Relaxed surfaces of SiCuZnAs3Rb2 (Pm)

Miller indices refer to the conventional cell with roughly a = 7.1 Å, b = 5.4 Å, c = 7.1 Å, beta = 120.0°. A slab's termination, or an adsorbate's site, needn't be the most stable one. Unless it was free, the lattice is the bulk crystal's, which may come from another functional.

A (010) slab (9 As, 3 Cu, 6 Rb, 3 Si and 3 Zn atoms), relaxed in r2SCAN+rVV10 with the first 10 atoms held:
24
Lattice="6.978 0 0 -3.4847 6.0735 0 0 0 32.7976" pbc="T T F"
Rb 2.404 0.089 13.583
Rb 5.707 2.095 13.583
As 4.692 0.041 16.399
As 1.161 1.93 16.399
Cu 3.483 2.036 16.399
Zn 0.05 4.042 16.399
As 4.616 4.062 16.399
Si 3.482 6.038 16.399
Rb 2.404 0.089 19.215
Rb 5.707 2.095 19.215
Rb 5.396 2.135 8.242
As 1.11 1.915 10.522
Zn -0.013 4.035 10.738
Si 3.444 6.025 10.735
As 4.649 0.02 10.794
Cu 3.408 2.016 10.799
As 4.554 4.047 10.939
As 4.725 0.062 21.948
As 1.194 1.966 21.899
Cu 3.531 2.087 22.012
Si 0.017 0.005 22.078
Zn 0.063 4.052 22.081
As -2.338 4.099 22.331
Rb 2.596 0.347 24.569

A (010) slab (18 As, 6 Cu, 12 Rb, 6 Si and 6 Zn atoms), relaxed in r2SCAN+rVV10:
48
Lattice="7.0065 0 0 0.0482 12.0977 0 0 0 32.7976" pbc="T T F"
Rb 4.861 3.643 8.123
Rb 4.436 8.693 8.314
As 5.771 6.02 10.404
As 2.329 4.036 10.537
Cu 7.011 4.027 10.622
Zn 3.489 1.907 10.717
Si 3.475 6.007 10.678
Zn 0.039 8.045 10.741
As 2.289 11.996 10.671
Si 7.025 12.07 10.729
As 5.887 1.972 10.835
As 2.405 7.994 10.994
Cu 3.519 10.064 10.96
As 5.858 10.131 11.003
Rb 1.233 2.133 13.519
Rb 4.844 4.081 13.49
Rb 4.762 8.158 13.649
Rb 1.338 10.082 13.646
Zn 3.568 1.986 16.338
As 5.941 2.014 16.308
Cu 0.06 4.055 16.338
As 2.381 4.087 16.305
Si 0 0.005 16.402
As 5.818 6.018 16.377
Si 3.528 6.054 16.396
As 2.339 12.067 16.421
Zn 0.089 8.035 16.46
As 2.462 8.062 16.49
Cu 3.588 10.104 16.459
As 5.909 10.136 16.492
Rb 1.234 2.109 19.148
Rb 4.818 4.033 19.152
Rb 4.76 8.182 19.278
Rb 1.365 10.13 19.308
As 5.884 1.945 21.803
Cu 6.998 4.015 21.838
As 2.33 4.082 21.795
As 2.407 8.021 21.962
Zn 3.518 1.996 22.056
As 5.768 5.947 22.126
Si 3.498 6.022 22.069
Zn 7.016 7.956 22.08
Si 7.002 12.056 22.119
Cu 3.532 10.076 22.175
As 5.856 10.085 22.261
As 2.291 12.069 22.393
Rb 0.909 2.644 24.483
Rb 1.381 9.692 24.675

A (010) slab (9 As, 3 Cu, 6 Rb, 3 Si and 3 Zn atoms), relaxed in r2SCAN+rVV10 with the first 8 atoms held:
24
Lattice="6.978 0 0 -3.4847 6.0735 0 0 0 29.9813" pbc="T T F"
As 4.692 0.041 13.583
As 1.161 1.93 13.583
Cu 3.483 2.036 13.583
Zn 0.05 4.042 13.583
As 4.616 4.062 13.583
Si 3.482 6.038 13.583
Rb 2.404 0.089 16.399
Rb 5.707 2.095 16.399
Si 6.938 0.028 7.724
Zn -0.031 4.077 7.713
Cu 3.45 2.066 7.827
As 4.656 0.075 7.962
As 1.131 1.985 8.014
As 4.543 4.107 8.051
Rb 2.388 0.09 10.693
Rb 5.711 2.1 10.698
Zn 0.063 4.035 19.243
Si 3.493 6.031 19.168
As 4.705 0.031 19.319
As 1.172 1.924 19.291
Cu 3.496 2.029 19.29
As 4.627 4.057 19.336
Rb 2.354 0.056 21.958
Rb 5.786 2.043 21.951

A (11-1) slab (9 As, 3 Cu, 6 Rb, 3 Si and 3 Zn atoms), relaxed in r2SCAN+rVV10 with the first 8 atoms held:
24
Lattice="7.0065 0 0 -3.4792 8.2652 0 0 0 26.874" pbc="T T F"
Zn 0.001 0.854 12.093
As 2.375 0.877 12.072
Rb 1.276 4.265 12.765
Si -0.036 7.671 13.442
As 2.252 7.645 13.466
Rb 4.661 2.902 14.034
As -1.184 6.231 14.783
Cu 3.502 6.21 14.802
As -0.954 5.442 7.816
Rb 1.391 0.547 8.539
Zn 3.951 4.762 8.455
Si -0.103 3.871 9.205
As 2.159 3.825 9.511
Rb 1.211 7.226 10.057
As 5.84 2.287 10.466
Cu 3.532 2.328 10.656
Zn 0.014 4.654 16.173
As 2.376 4.734 16.218
Rb 1.467 8.097 16.904
Si 3.348 3.049 17.461
As -1.364 3.248 17.485
Cu 0.419 2.062 18.178
Rb -2.261 6.468 18.432
As 2.501 1.402 18.697

A (011) slab (9 As, 3 Cu, 6 Rb, 3 Si and 3 Zn atoms), relaxed in r2SCAN+rVV10 with the first 8 atoms held:
24
Lattice="6.978 0 0 -3.4847 8.2833 0 0 0 27.6666" pbc="T T F"
Zn 0.05 2.964 12.08
As 4.616 2.979 12.094
Rb 2.222 7.904 12.821
Si 3.482 4.427 13.437
As 1.208 4.483 13.489
As -2.324 5.869 14.774
Cu -0.002 5.946 14.846
Rb -1.08 2.603 15.587
As -2.531 6.828 7.745
Zn -0.401 7.574 8.201
Rb 5.279 3.377 8.541
Si 0.072 0.028 9.202
As 1.312 8.254 9.554
As 1.167 1.496 10.561
Cu 3.467 1.498 10.712
Rb -1.122 6.413 11.462
Zn 3.535 7.386 16.235
As 1.135 7.336 16.36
Rb 2.239 3.973 16.918
As 1.304 0.569 17.619
Si 3.594 0.622 17.696
Cu -0.345 1.758 18.607
As 4.46 2.207 19.061
Rb 2.502 7.145 19.765
